Relaxed structures: Fm-3m Al(100) on Cmcm TaB(010)

5 cells of Al(100) on 4 of TaB(010), with [031] along [001]; the film is strained by +4.1% and +0.2% in the plane and −2.0% along its normal. The learned potential PET-MAD placed the film on the substrate, for up to three pairs of terminations. DFT then relaxed up to 6 Å on each side of the interface, with the rest of the substrate held and the rest of the film rigid, and the same atoms of each slab alone.

The interface (Al30B24Ta24), relaxed in r2SCAN+rVV10:
78
Lattice="6.3006 0 0 0 6.5457 0 0 0 38.4" pbc="T T F"
Ta 0.785 -0.001 7.577
Ta 3.935 -0.001 7.577
Ta 0.785 3.272 7.577
Ta 3.935 3.272 7.577
B 2.361 1.633 8.334
B 5.511 1.633 8.334
B 2.361 4.906 8.334
B 5.511 4.906 8.334
B 0.786 1.635 9.312
B 3.937 1.635 9.312
B 0.786 4.908 9.312
B 3.937 4.908 9.312
Ta 2.364 3.271 10.072
Ta 5.514 3.271 10.072
Ta 2.364 6.544 10.072
Ta 5.514 6.544 10.072
Ta 0.788 1.637 11.877
Ta 3.938 1.637 11.877
Ta 0.788 4.91 11.877
Ta 3.938 4.91 11.877
B 2.363 0 12.606
B 5.513 0 12.606
B 2.363 3.273 12.606
B 5.513 3.273 12.606
B 0.788 0 13.651
B 3.938 0 13.651
B 0.788 3.273 13.651
B 3.938 3.273 13.651
Ta 2.363 1.637 14.386
Ta 5.513 1.639 14.387
Ta 2.363 4.909 14.386
Ta 5.513 4.907 14.387
Ta 0.792 0 16.202
Ta 3.934 0.001 16.202
Ta 0.793 3.274 16.216
Ta 3.934 3.273 16.216
B 2.364 1.638 16.982
B 5.514 1.641 16.954
B 2.363 4.909 16.982
B 5.513 4.906 16.954
B 0.793 1.64 17.953
B 3.937 1.641 17.953
B 0.79 4.907 17.953
B 3.934 4.907 17.953
Ta 5.514 0.001 18.699
Ta 5.514 3.274 18.744
Ta 2.364 0.001 18.752
Ta 2.364 3.274 18.82
Al 0.7 1.509 20.454
Al 4.036 1.516 20.456
Al 0.691 5.032 20.455
Al 4.029 5.041 20.454
Al 2.365 3.277 21.529
Al 5.518 0.007 22.763
Al 1.663 1.224 23.02
Al 4.367 2.512 23.023
Al 0.369 4.048 23.026
Al 3.073 5.332 23.019
Al 3.652 0.671 24.946
Al 2.369 3.28 24.878
Al 1.084 5.889 24.946
Al 6.172 1.938 24.959
Al 4.865 4.623 24.96
Al 5.519 0.007 26.905
Al 1.738 1.317 26.905
Al 4.259 2.626 26.905
Al 0.478 3.935 26.905
Al 2.998 5.244 26.905
Al 3.627 0.659 28.883
Al 6.147 1.969 28.883
Al 2.367 3.278 28.883
Al 4.887 4.587 28.883
Al 1.107 5.896 28.883
Al 5.517 0.004 30.881
Al 1.737 1.313 30.881
Al 4.257 2.623 30.881
Al 0.477 3.932 30.881
Al 2.997 5.241 30.881

The strained slab of Fm-3m Al(100) alone (Al30), relaxed in r2SCAN+rVV10:
30
Lattice="6.3006 0 0 0 6.5457 0 0 0 23.04" pbc="T T F"
Al 3.631 0.665 6.551
Al 6.152 1.974 6.551
Al 2.371 3.284 6.551
Al 4.892 4.593 6.551
Al 1.111 5.902 6.551
Al 5.521 0.011 8.549
Al 1.741 1.32 8.549
Al 4.261 2.63 8.549
Al 0.481 3.939 8.549
Al 3.001 5.248 8.549
Al 3.632 0.667 10.525
Al 6.152 1.976 10.525
Al 2.372 3.285 10.525
Al 4.892 4.594 10.525
Al 1.112 5.904 10.525
Al 5.523 0.014 12.514
Al 1.742 1.323 12.514
Al 4.263 2.632 12.514
Al 0.482 3.941 12.514
Al 3.002 5.25 12.514
Al 3.631 0.666 14.492
Al 6.151 1.975 14.492
Al 2.371 3.284 14.492
Al 4.891 4.593 14.492
Al 1.111 5.903 14.492
Al 5.521 0.011 16.489
Al 1.741 1.32 16.489
Al 4.261 2.629 16.489
Al 0.481 3.938 16.489
Al 3.001 5.247 16.489

The interface (Al30B24Ta24), relaxed in r2SCAN+rVV10:
78
Lattice="6.3006 0 0 0 6.5457 0 0 0 38.4" pbc="T T F"
B 0.791 3.272 7.625
B 3.941 3.272 7.625
B 0.791 6.545 7.625
B 3.941 6.545 7.625
Ta 2.366 1.635 8.001
Ta 5.516 1.635 8.001
Ta 2.366 4.908 8.001
Ta 5.516 4.908 8.001
Ta 0.788 3.272 9.905
Ta 3.939 3.272 9.905
Ta 0.788 6.545 9.905
Ta 3.939 6.545 9.905
B 2.363 1.635 10.583
B 5.513 1.635 10.583
B 2.363 4.908 10.583
B 5.513 4.908 10.583
B 0.787 1.636 11.666
B 3.938 1.636 11.666
B 0.787 4.909 11.666
B 3.938 4.909 11.666
Ta 2.363 0 12.385
Ta 5.513 0 12.385
Ta 2.363 3.273 12.385
Ta 5.513 3.273 12.385
Ta 0.784 1.633 14.19
Ta 3.94 1.632 14.19
Ta 0.785 4.906 14.18
Ta 3.94 4.905 14.18
B 2.362 0 14.9
B 2.362 3.263 14.9
B 5.513 3.266 14.925
B 5.512 6.542 14.924
B 0.783 3.265 16.012
B 3.939 3.263 16.015
B 0.784 6.543 16.012
B 3.941 6.541 16.015
Ta 2.362 1.629 16.702
Ta 5.512 1.63 16.744
Ta 2.361 4.9 16.658
Ta 5.512 4.901 16.712
Ta 0.795 6.514 18.546
Ta 0.815 3.268 18.556
Ta 3.925 3.287 18.562
Ta 3.91 6.531 18.552
B 2.363 4.914 18.934
B 2.366 1.615 19.074
B 5.509 4.9 19.1
B 5.508 1.627 19.238
Al 1.031 1.464 20.787
Al 3.713 1.749 20.829
Al 5.693 3.525 20.82
Al 5.389 6.227 20.829
Al 2.334 4.417 20.944
Al 3.04 6.538 22.801
Al 5.575 1.441 22.93
Al 0.532 5.27 22.916
Al 1.818 2.647 23.003
Al 4.256 4.007 22.961
Al 1.172 0.68 24.841
Al 4.932 5.952 24.824
Al 3.679 1.981 24.853
Al 6.193 3.347 24.864
Al 2.41 4.645 24.906
Al 3.047 0.046 26.801
Al 5.567 1.355 26.801
Al 1.787 2.664 26.801
Al 4.307 3.974 26.801
Al 0.527 5.283 26.801
Al 1.155 0.698 28.779
Al 3.676 2.007 28.779
Al 6.196 3.317 28.779
Al 2.416 4.626 28.779
Al 4.936 5.935 28.779
Al 3.046 0.043 30.777
Al 5.566 1.352 30.777
Al 1.786 2.662 30.777
Al 4.306 3.971 30.777
Al 0.525 5.28 30.777
